Relaxed surfaces of Zn3Ga10As4Te12 (P-43n)

Miller indices refer to the conventional cell with roughly a = 11.7 Å. A slab's termination, or an adsorbate's site, needn't be the most stable one. Unless it was free, the lattice is the bulk crystal's, which may come from another functional.

A (210) slab (16 As, 40 Ga, 48 Te and 12 Zn atoms), relaxed in r2SCAN+rVV10 with the first 58 atoms held:
116
Lattice="11.71 0 0 0 26.1842 0 0 0 27.9244" pbc="T T F"
Zn 5.855 2.618 11.74
Ga 0 2.728 11.685
Ga 8.803 9.136 11.73
Ga 2.948 9.193 11.749
Ga 8.762 22.266 11.712
Ga 5.855 15.601 11.794
Ga 2.907 22.247 11.768
As 1.454 4.587 12.381
Te 7.24 4.749 12.419
As 4.401 11.141 12.399
Te 1.326 17.553 12.367
Te 7.181 17.788 12.445
Te 4.295 24.379 12.403
Te 10.15 24.353 12.482
Te 10.325 11.104 12.561
Ga 0 6.491 12.939
Ga 3.05 13.092 13.049
Ga 8.66 13.092 13.049
Ga 0 19.693 13.159
Te 10.325 15.08 13.537
Te 10.15 1.832 13.615
Te 4.295 1.805 13.695
Te 7.181 8.396 13.653
Te 1.326 8.631 13.731
As 4.401 15.043 13.699
Te 7.24 21.436 13.679
As 1.454 21.598 13.716
Ga 2.907 3.937 14.33
Ga 5.855 10.583 14.303
Ga 2.948 16.992 14.349
Ga 8.762 3.918 14.386
Ga 8.803 17.048 14.367
Ga 0 23.456 14.413
Zn 5.855 23.566 14.358
Te 4.529 5.919 14.891
Te 1.385 12.29 14.932
Te 4.47 19.064 14.865
Te 1.56 25.538 14.854
Te 7.415 25.618 14.881
As 7.309 12.442 15
As 10.256 18.997 15.017
Te 10.384 5.841 15.126
Ga 5.855 14.346 15.558
Zn 0 1.309 15.667
Zn 2.927 7.855 15.667
Zn 8.782 7.855 15.667
Zn 0 14.401 15.667
Ga 2.805 20.947 15.667
Ga 8.905 20.947 15.667
Ga 5.855 1.364 15.777
Te 10.384 9.87 16.208
As 7.309 3.269 16.335
As 10.256 22.898 16.318
Te 1.385 3.421 16.402
Te 4.529 9.792 16.443
Te 7.415 16.277 16.454
Te 1.56 16.356 16.48
Te 4.47 22.831 16.47
Te 1.37 2.067 7.012
Te 10.225 12.46 8.2
Te 7.507 5.762 8.253
As 1.452 5.979 8.315
Te 4.558 12.321 8.317
Ga 0.222 3.918 8.363
Te 10.182 25.383 8.352
Te 9.846 16.563 8.88
Ga 2.502 1.814 9.264
Ga 9.015 14.272 9.448
Zn 6.269 7.558 9.522
Ga 9.03 1.005 9.615
Te 4.478 3.434 9.578
Ga 0.252 7.561 9.62
Te 1.53 9.828 9.602
Te 7.471 9.853 9.565
Ga 3.4 14.142 9.598
Te 4.565 16.456 9.637
Te 1.543 22.807 9.659
As 10.174 3.237 9.849
Ga 2.711 5.258 10.336
Zn 11.505 11.757 10.305
Zn 0.042 24.739 10.312
Ga 8.818 5.2 10.363
Ga 5.888 11.758 10.497
Zn 9.042 18.061 10.701
Te 6.928 0.456 10.823
Te 10.385 20.305 10.873
Te 4.648 20.499 10.911
Zn 3.339 18.417 10.996
As 10.166 7.147 11.143
As 7.285 13.707 11.129
Te 1.37 13.863 11.132
Te 4.396 7.084 11.238
Te 1.577 0.624 11.328
Ga 3.363 12.108 16.527
Ga 0.369 18.665 16.523
Ga 9.171 11.993 16.564
Zn 6.273 18.584 16.604
Ga 5.98 5.285 17.028
Ga 2.82 24.753 16.992
Ga 8.776 24.805 16.996
As 4.357 0.545 17.641
Ga 3.425 2.74 17.817
Te 7.457 7.145 17.845
Te 10.326 13.83 17.802
Te 4.562 13.882 17.798
As 1.633 20.24 17.779
Te 7.583 20.371 17.797
Ga 0.379 22.282 17.759
Te 10.462 0.576 17.895
Ga 8.52 2.21 18.089
As 4.239 4.765 18.851
Te 7.302 24.033 19.024
Ga 6.25 0.126 19.095
Te 1.408 24.218 19.095
Ga 5.934 3.464 19.672
As 7.5 1.88 20.302

A (320) slab (32 As, 80 Ga, 96 Te and 24 Zn atoms), relaxed in r2SCAN+rVV10 with the first 130 atoms held:
232
Lattice="11.71 0 0 0 42.2208 0 0 0 29.7111" pbc="T T F"
Te 7.415 1.959 11.344
Te 1.56 2.041 11.36
Te 10.325 12.581 11.37
Ga 0 4.162 11.54
Zn 5.855 4.06 11.608
Ga 3.05 14.615 11.608
Ga 8.66 14.615 11.608
Zn 5.855 25.17 11.608
Zn 2.927 35.725 11.608
Zn 8.782 35.725 11.608
Ga 0 25.068 11.676
Te 10.325 16.648 11.846
Te 1.56 27.189 11.855
Te 7.415 27.271 11.872
Te 10.384 37.792 11.895
As 1.454 6.092 12
Te 7.24 6.258 12.017
As 4.401 16.631 12.011
Te 4.529 37.743 12.138
Ga 0 8.051 12.318
Ga 2.948 18.646 12.414
Ga 8.803 18.704 12.426
Zn 0 29.23 12.42
Ga 2.907 39.779 12.449
Ga 8.762 39.791 12.391
Ga 5.855 29.298 12.522
Te 4.47 20.766 12.669
Te 7.181 10.03 12.789
Te 1.326 10.273 12.838
As 10.256 20.718 12.828
As 7.309 31.257 12.839
Te 4.295 41.973 12.815
Te 1.385 31.416 12.887
Te 10.15 41.957 12.897
Ga 5.855 12.281 13.164
Ga 2.805 22.734 13.232
Ga 8.905 22.734 13.232
Ga 5.855 33.187 13.3
Te 4.295 3.495 13.649
Te 10.15 3.512 13.567
Te 1.385 14.052 13.576
As 7.309 14.212 13.624
As 10.256 24.751 13.635
Te 1.326 35.195 13.626
Te 7.181 35.438 13.674
Te 4.47 24.703 13.794
Ga 5.855 16.171 13.942
Ga 2.907 5.689 14.015
Zn 0 16.239 14.044
Ga 2.948 26.823 14.049
Ga 8.803 26.765 14.038
Ga 8.762 5.678 14.073
Ga 0 37.417 14.146
Te 4.529 7.726 14.326
Te 7.24 39.211 14.446
As 4.401 28.837 14.452
As 1.454 39.376 14.463
Te 10.384 7.677 14.569
Te 7.415 18.198 14.592
Te 1.56 18.28 14.608
Te 10.325 28.82 14.618
Ga 0 20.401 14.788
Zn 2.927 9.743 14.856
Zn 8.782 9.743 14.856
Zn 5.855 20.298 14.856
Ga 3.05 30.854 14.856
Ga 8.66 30.854 14.856
Ga 0 41.307 14.924
Zn 5.855 41.409 14.856
Te 1.56 1.207 15.103
Te 7.415 1.289 15.119
Te 10.384 11.81 15.142
Te 10.325 32.887 15.093
As 1.454 22.331 15.248
Te 7.24 22.496 15.265
As 4.401 32.87 15.259
Te 4.529 11.761 15.385
Ga 8.762 13.809 15.638
Ga 0 24.29 15.565
Zn 0 3.248 15.667
Ga 2.907 13.797 15.697
Ga 2.948 34.884 15.662
Ga 8.803 34.942 15.673
Ga 5.855 3.316 15.77
Te 4.47 37.004 15.917
Te 7.181 26.269 16.037
As 7.309 5.275 16.087
Te 1.385 5.434 16.135
Te 4.295 15.991 16.063
Te 10.15 15.975 16.144
Te 1.326 26.512 16.086
As 10.256 36.957 16.076
Ga 5.855 28.52 16.411
Ga 5.855 7.205 16.547
Ga 2.805 38.973 16.479
Ga 8.905 38.973 16.479
Te 10.15 19.75 16.814
Te 1.385 30.291 16.824
Te 1.326 9.213 16.873
Te 7.181 9.456 16.922
Te 4.295 19.734 16.896
As 7.309 30.45 16.872
As 10.256 40.99 16.883
Te 4.47 40.942 17.042
Ga 5.855 32.41 17.189
Ga 2.948 0.841 17.297
Ga 8.803 0.783 17.286
Ga 2.907 21.928 17.262
Ga 8.762 21.917 17.32
Zn 0 32.478 17.291
Ga 0 11.435 17.393
Te 4.529 23.964 17.573
As 4.401 2.855 17.7
Te 7.24 13.229 17.694
As 1.454 13.394 17.711
Te 10.384 23.916 17.816
Te 7.415 34.436 17.839
Te 10.325 2.838 17.865
Te 1.56 34.518 17.856
Ga 0 36.639 18.035
Ga 3.05 4.872 18.103
Ga 8.66 4.872 18.103
Zn 5.855 15.427 18.103
Zn 2.927 25.982 18.103
Zn 8.782 25.982 18.103
Zn 5.855 36.537 18.103
Ga 0 15.325 18.171
Te 10.325 6.905 18.341
Te 1.56 17.446 18.351
Te 7.415 17.528 18.367
Te 1.637 2.769 6.978
Te 7.579 6.833 7.696
As 1.581 6.835 7.832
Ga 0.474 4.708 8.08
Te 10.296 0.338 8.45
Te 1.567 10.84 8.546
As 4.588 0.317 8.633
Te 7.402 11.037 8.583
Zn 6.272 8.679 8.799
Te 10.397 21.32 8.782
Ga 0.313 8.552 8.891
Ga 3.016 2.193 9.144
Te 4.522 4.414 9.392
Te 1.807 15.072 9.4
Te 7.533 36.029 9.37
Ga 3.533 40.547 9.373
As 7.443 15.004 9.475
As 4.271 38.196 9.459
Ga 9.233 2.26 9.554
As 10.272 4.478 9.578
Zn 0.479 12.973 9.632
Te 10.29 25.797 9.602
Ga 9.427 23.444 9.663
Ga 6.166 13.034 9.774
Ga 6.659 38.316 9.791
Ga 2.817 6.348 9.923
Ga 8.804 6.438 9.894
Te 7.4 19.088 10.245
Te 4.575 29.522 10.25
Te 10.293 29.593 10.261
As 7.752 40.372 10.263
As 10.182 8.455 10.429
Te 1.429 18.977 10.378
Te 1.22 40.075 10.421
Ga 6.278 16.848 10.507
Te 4.438 8.364 10.58
Ga 5.968 42.002 10.644
Zn 11.61 0.115 10.698
Ga 2.976 10.506 10.787
Ga 8.834 10.533 10.781
Te 4.548 33.75 10.916
Ga 0.197 21.216 10.965
Te 10.401 33.773 10.976
Te 7.237 22.979 11.086
As 1.555 23.219 11.202
As 4.348 12.539 11.255
Ga 3.361 31.459 11.26
Ga 9.217 31.62 11.261
Ga 3.359 30.241 18.446
As 4.426 6.881 18.547
Ga 6.315 19.916 18.463
Ga 9.187 30.083 18.477
As 1.482 38.584 18.49
Te 7.316 38.78 18.611
Ga 0.117 40.568 18.736
Te 4.544 27.969 18.796
Ga 2.996 8.885 18.894
Ga 8.797 8.955 18.93
Te 10.313 27.907 18.906
Zn 11.707 19.568 18.96
Te 6.99 0.364 19.196
Te 4.448 11.036 19.172
As 10.156 11.021 19.262
Te 1.298 0.613 19.365
Ga 6.392 23.57 19.352
Te 4.506 32.235 19.426
As 7.653 21.535 19.529
Te 10.352 32.067 19.479
Ga 5.957 2.818 19.632
Te 1.721 21.453 19.559
Ga 2.752 13.001 19.784
Ga 8.779 13.05 19.805
Ga 9.304 38.044 20.03
As 10.224 15.031 20.11
Ga 9.271 17.313 20.149
Te 1.381 4.304 20.177
As 7.52 4.531 20.239
Zn 0.371 6.688 20.163
Te 10.463 35.88 20.242
Ga 3.272 38.305 20.182
Te 7.376 25.588 20.347
Te 4.498 36.151 20.294
Ga 5.978 6.406 20.419
Te 4.508 14.936 20.369
Ga 10.896 22.526 20.444
Zn 8.835 41.674 20.534
Ga 2.48 16.536 20.557
Ga 0.249 10.85 20.807
Zn 3.217 42.205 20.932
Zn 6.294 10.784 20.963
Te 7.497 8.477 21.161
Te 1.614 8.64 21.226
Te 10.367 19.247 21.227
Te 10.61 40.084 21.183
Ga 3.463 4.322 21.709
Ga 0.279 14.575 21.687
Te 4.039 40.049 21.842
Te 4.621 2.032 21.877
As 1.519 12.535 21.896
Te 7.54 12.715 22.007
Te 4.571 6.318 22.68
Te 1.44 16.515 22.871
